Relaxed structures: Al0.1875Ga0.8125N/Al0.375Ga0.625N on Al0.1875Ga0.8125N(10−10)

Each layer is strained to the substrate's lattice, and an alloy is one quasirandom cell.

Bulk Al0.375Ga0.625N, strained in its (10-10) plane (6 Al, 10 Ga and 16 N atoms), relaxed in r2SCAN+rVV10:
32
Lattice="10.284 0 0 0 6.334 0 0 -3.167 5.4375" pbc="T T T"
N 0.619 1.545 0.929
Ga 3.842 1.578 0.912
N 5.792 1.585 0.914
Al 9.001 1.58 0.908
N 5.813 4.749 0.874
N 0.609 4.789 0.927
Ga 3.853 4.755 0.909
Al 8.99 4.755 0.902
Al 1.268 -0.002 1.808
N 3.178 -0.003 1.847
Ga 6.436 -0.001 1.815
N 8.392 0.001 1.77
Ga 1.247 3.169 1.812
N 3.202 3.169 1.81
Ga 6.459 3.168 1.809
N 8.429 3.166 1.804
N 0.661 0.002 3.592
Al 3.848 0.003 3.62
N 5.762 0.036 3.646
Ga 8.996 0.005 3.627
N 5.823 3.133 3.646
N 0.588 3.164 3.636
Ga 3.864 3.164 3.627
Al 8.977 3.161 3.631
Ga 1.274 -1.588 4.53
N 3.236 -1.552 4.504
Ga 6.433 -1.577 4.527
N 8.396 -1.613 4.548
Ga 1.275 1.586 4.533
N 3.23 1.551 4.508
Al 6.431 1.579 4.529
N 8.34 1.614 4.548

A superlattice of the two layers (18 Al, 46 Ga and 64 N atoms), relaxed in r2SCAN:
128
Lattice="10.284 0 0 0 6.334 0 0 0 21.8399" pbc="T T T"
Ga 3.831 1.592 0.929
N 5.78 1.584 0.919
Ga 9.016 1.583 0.904
Ga 3.843 4.74 0.923
N 5.801 4.749 0.867
Ga 9.004 4.751 0.894
N 0.695 1.589 0.972
N 0.685 4.744 0.969
N 8.372 0 1.82
Al 1.287 3.169 1.841
Ga 6.414 3.172 1.827
N 8.362 3.168 1.816
Al 1.275 6.332 1.83
N 3.167 6.33 1.818
Ga 6.424 6.328 1.813
N 3.185 3.17 1.882
N 0.675 0 3.621
N 0.666 3.167 3.621
N 5.736 3.17 3.648
Ga 9.005 3.168 3.648
Ga 3.843 6.333 3.646
N 5.792 6.331 3.644
Ga 9.005 0 3.652
Al 3.84 3.168 3.654
N 3.242 1.617 4.548
N 3.241 4.717 4.549
Ga 1.29 1.586 4.568
Ga 6.414 1.589 4.561
N 8.37 1.586 4.574
Ga 1.29 4.748 4.569
Ga 6.415 4.745 4.566
N 8.37 4.748 4.575
N 0.696 1.582 6.434
Ga 3.833 1.583 6.402
N 5.783 1.584 6.396
Ga 9.017 1.582 6.407
N 0.696 4.752 6.435
Ga 3.833 4.751 6.403
N 5.783 4.751 6.398
Ga 9.017 4.752 6.408
Al 1.288 0 7.303
N 3.185 0 7.346
Ga 6.417 0 7.315
N 8.363 0 7.325
Al 1.277 3.167 7.306
N 3.166 3.167 7.31
Ga 6.426 3.167 7.308
N 8.374 3.167 7.323
N 0.664 0 9.078
Al 3.838 0 9.122
N 5.737 0 9.136
N 0.673 3.167 9.095
Ga 3.842 3.167 9.134
N 5.793 3.168 9.138
Ga 9.004 0 9.157
Ga 9.003 3.168 9.16
N 3.235 1.543 10.023
Ga 1.281 1.575 10.037
Ga 6.424 1.577 10.046
Ga 1.282 4.759 10.038
N 3.236 4.791 10.025
N 8.381 1.583 10.102
Ga 6.422 4.758 10.052
N 8.381 4.751 10.104
N 0.617 1.541 11.876
Ga 3.84 1.57 11.868
N 5.791 1.585 11.875
Al 9.001 1.581 11.883
N 0.618 4.793 11.878
Ga 3.841 4.764 11.872
N 5.793 4.751 11.887
Al 9 4.753 11.886
N 8.392 0.001 12.738
Al 1.268 0.001 12.769
N 3.173 0.001 12.82
Ga 6.434 0.005 12.789
Ga 1.246 3.166 12.766
N 3.199 3.167 12.76
Ga 6.458 3.163 12.779
N 8.431 3.166 12.779
N 0.659 0.002 14.553
Al 3.845 0.004 14.588
N 5.759 0.039 14.619
Ga 8.993 0.006 14.595
N 5.82 3.129 14.614
N 0.587 3.164 14.595
Ga 3.86 3.163 14.584
Al 8.976 3.161 14.599
Ga 1.273 1.586 15.497
N 3.228 1.552 15.474
Al 6.428 1.579 15.499
N 8.337 1.614 15.511
Ga 1.272 4.747 15.493
N 8.393 4.72 15.509
N 3.235 4.781 15.469
Ga 6.429 4.755 15.492
N 0.608 1.621 17.332
Ga 3.848 1.588 17.314
N 5.81 1.582 17.278
Al 8.988 1.587 17.297
N 0.618 4.712 17.333
Ga 3.838 4.746 17.317
Al 8.999 4.747 17.302
N 5.788 4.753 17.316
Ga 1.243 0.002 18.223
N 3.198 0.003 18.219
Ga 6.455 0.001 18.212
Al 1.265 3.165 18.214
Ga 6.433 3.166 18.215
N 8.389 3.168 18.155
N 8.429 6.333 18.193
N 3.174 3.164 18.251
N 0.659 3.168 19.999
Al 3.846 3.169 20.021
N 5.757 3.202 20.045
Ga 8.994 3.172 20.006
Ga 3.86 6.331 20.039
N 5.817 6.3 20.047
Al 8.977 6.328 20.013
N 0.588 6.331 20.059
Ga 1.281 1.586 20.947
N 3.24 1.622 20.914
Ga 6.42 1.59 20.932
N 8.381 1.552 20.899
Ga 1.282 4.747 20.948
N 3.233 4.711 20.916
Al 6.417 4.744 20.927
N 8.323 4.781 20.897
